Relaxed surfaces of InGaAl2Sb4 (I-42m)

Miller indices refer to the conventional cell with roughly a = 6.2 Å, c = 12.3 Å. A slab's termination, or an adsorbate's site, needn't be the most stable one. Unless it was free, the lattice is the bulk crystal's, which may come from another functional.

A (110) slab (6 Al, 3 Ga, 3 In and 12 Sb atoms), relaxed in r2SCAN+rVV10 with the first 8 atoms held:
24
Lattice="7.6065 0 0 -2.4725 7.1935 0 0 0 25.4889" pbc="T T F"
Sb 6.307 0.927 11.589
Al 3.803 0 11.691
Al -1.236 3.597 11.691
Sb 1.268 4.524 11.793
In 0 0 13.9
Sb 2.642 0.954 13.9
Ga 2.567 3.597 13.9
Sb 5.091 4.385 13.9
Sb 1.397 4.432 6.877
Sb 6.487 0.799 7.077
Al -0.853 3.358 7.78
Al 1.681 6.909 7.78
Ga 7.56 0.033 9.403
In 2.501 3.644 9.388
Sb 2.491 0.823 9.509
Sb 5.165 4.571 9.509
Sb 1.218 4.559 15.974
Al 3.752 0.035 16.177
Sb 6.272 0.953 16.201
Al 6.32 3.634 16.177
In 2.924 3.342 17.805
Ga -2.111 6.936 17.77
Sb 2.677 0.662 18.552
Sb 5.378 4.447 18.552

A (102) slab (10 Al, 5 Ga, 5 In and 20 Sb atoms), relaxed in r2SCAN+rVV10:
40
Lattice="6.2492 0 0 0 17.5938 0 0 0 23.3065" pbc="T T F"
Sb 1.49 6.612 6.87
Sb 1.762 2.303 6.991
Sb 1.706 15.247 7
Sb 1.637 10.932 7.096
In 0.349 17.588 7.715
Al 0.36 4.404 7.775
Ga 0.328 8.77 7.786
Al 0.351 13.128 7.831
In 2.928 6.569 9.339
Al 2.955 2.173 9.387
Al 2.983 10.964 9.407
Sb 4.474 13.181 9.382
Ga 2.95 15.364 9.358
Sb 4.593 4.29 9.476
Sb 4.602 8.839 9.491
Sb 4.457 17.551 9.51
Sb 1.386 2.182 11.579
Sb 1.54 15.45 11.627
Al 6.12 17.562 11.615
Ga 6.113 4.358 11.653
Sb 1.386 6.533 11.728
Al 6.12 8.747 11.691
Sb 1.54 10.859 11.679
In 6.151 13.154 11.653
Sb 4.593 4.425 13.831
Sb 4.457 8.758 13.797
Sb 4.602 17.47 13.816
Al 2.955 6.542 13.92
Ga 2.95 10.945 13.948
Sb 4.474 13.128 13.925
Al 2.983 15.345 13.899
In 2.928 2.146 13.968
Al 0.36 4.311 15.532
Al 0.351 13.181 15.476
Ga 0.328 17.539 15.52
In 0.349 8.721 15.591
Sb 1.637 15.377 16.21
Sb 1.762 6.412 16.315
Sb 1.706 11.062 16.307
Sb 1.49 2.103 16.436

A (103) slab (12 Al, 6 Ga, 6 In and 24 Sb atoms), relaxed in r2SCAN+rVV10 with the first 18 atoms held:
48
Lattice="11.6603 0 0 3.3491 12.0412 0 0 0 24.6724" pbc="T T F"
Ga 9.924 0.483 10.614
Ga 11.599 6.504 10.614
Sb 1.585 4.499 11.125
Sb 3.259 10.519 11.125
Al 4.094 5.348 11.475
Al 5.769 11.368 11.475
Sb 5.65 3.218 11.905
Sb 7.325 9.239 11.905
In 8.25 4.192 12.336
In 9.924 10.212 12.336
Sb 9.973 2.016 12.767
Sb 11.648 8.037 12.767
Al 12.405 3.036 13.197
Al 14.08 9.057 13.197
Sb 2.456 1.013 13.548
Sb 4.13 7.034 13.548
Ga 4.9 1.88 14.058
Ga 6.575 7.901 14.058
Sb 8.179 8.779 7.487
Sb 6.07 3.789 7.819
Ga 5.938 10.102 8.114
Sb 10.312 1.63 8.182
Sb 12.406 7.723 8.284
Al 10.482 9.56 8.6
Al 8.598 3.62 8.65
In 3.438 8.821 8.768
Sb 3.174 0.54 9.178
Sb 5.126 6.26 9.208
In 1.07 2.438 9.282
Al 5.6 1.792 9.655
Al 7.4 7.589 9.746
Sb 9.182 5.676 10.145
Sb 10.73 11.768 10.065
Sb 8.22 5.943 14.502
Sb 10.04 11.974 14.632
Al 10.742 6.657 14.925
Al 9.266 0.771 15.022
In 5.138 11.039 15.369
Sb 11.988 4.341 15.48
Sb 14.04 10.48 15.504
In 3.17 5.666 15.936
Al 7.478 3.938 16.01
Al 9.316 9.879 16.08
Sb 4.901 3.304 16.415
Sb 6.789 9.114 16.462
Ga 13.371 8.041 16.58
Sb 9.781 2.769 16.816
Sb 10.796 8.015 17.234

A (001) slab (12 Al, 6 Ga, 6 In and 24 Sb atoms), relaxed in r2SCAN+rVV10 with the first 28 atoms held:
48
Lattice="6.2492 0 0 0 12.4983 0 0 0 32.9142" pbc="T T F"
Sb 4.759 1.49 11.765
Sb 1.49 4.759 11.765
Sb 4.759 7.739 11.765
Sb 1.49 11.008 11.765
Ga 0 0 13.361
In 3.125 3.125 13.361
Ga 0 6.249 13.361
In 3.125 9.374 13.361
Sb 1.49 1.49 14.958
Sb 4.759 4.759 14.958
Sb 1.49 7.739 14.958
Sb 4.759 11.008 14.958
Al 3.125 0 16.457
Al 0 3.125 16.457
Al 3.125 6.249 16.457
Al 0 9.374 16.457
Sb 4.615 1.634 17.957
Sb 1.634 4.615 17.957
Sb 4.615 7.883 17.957
Sb 1.634 10.864 17.957
In 0 0 19.553
Ga 3.125 3.125 19.553
In 0 6.249 19.553
Ga 3.125 9.374 19.553
Sb 1.634 1.634 21.149
Sb 4.615 4.615 21.149
Sb 1.634 7.883 21.149
Sb 4.615 10.864 21.149
In 5.579 1.845 7.066
Ga 3.115 9.397 8.48
Sb 1.37 7.612 8.613
Sb 2.053 2.084 8.716
Sb 4.171 4.166 8.679
Sb 4.886 11.157 8.663
Al 3.112 0.076 10.241
Al 6.228 3.14 10.247
Al 3.114 6.198 10.227
Al 0.015 9.365 10.246
Al 3.145 0.015 22.667
Al 0.01 3.073 22.687
Al 3.108 6.239 22.668
Al 0.012 9.448 22.672
Sb 5.203 1.04 24.234
Sb 1.072 11.455 24.197
Sb 1.753 4.487 24.301
Sb 4.486 8.032 24.25
Ga 0.007 6.272 24.435
In 3.795 11.216 25.848
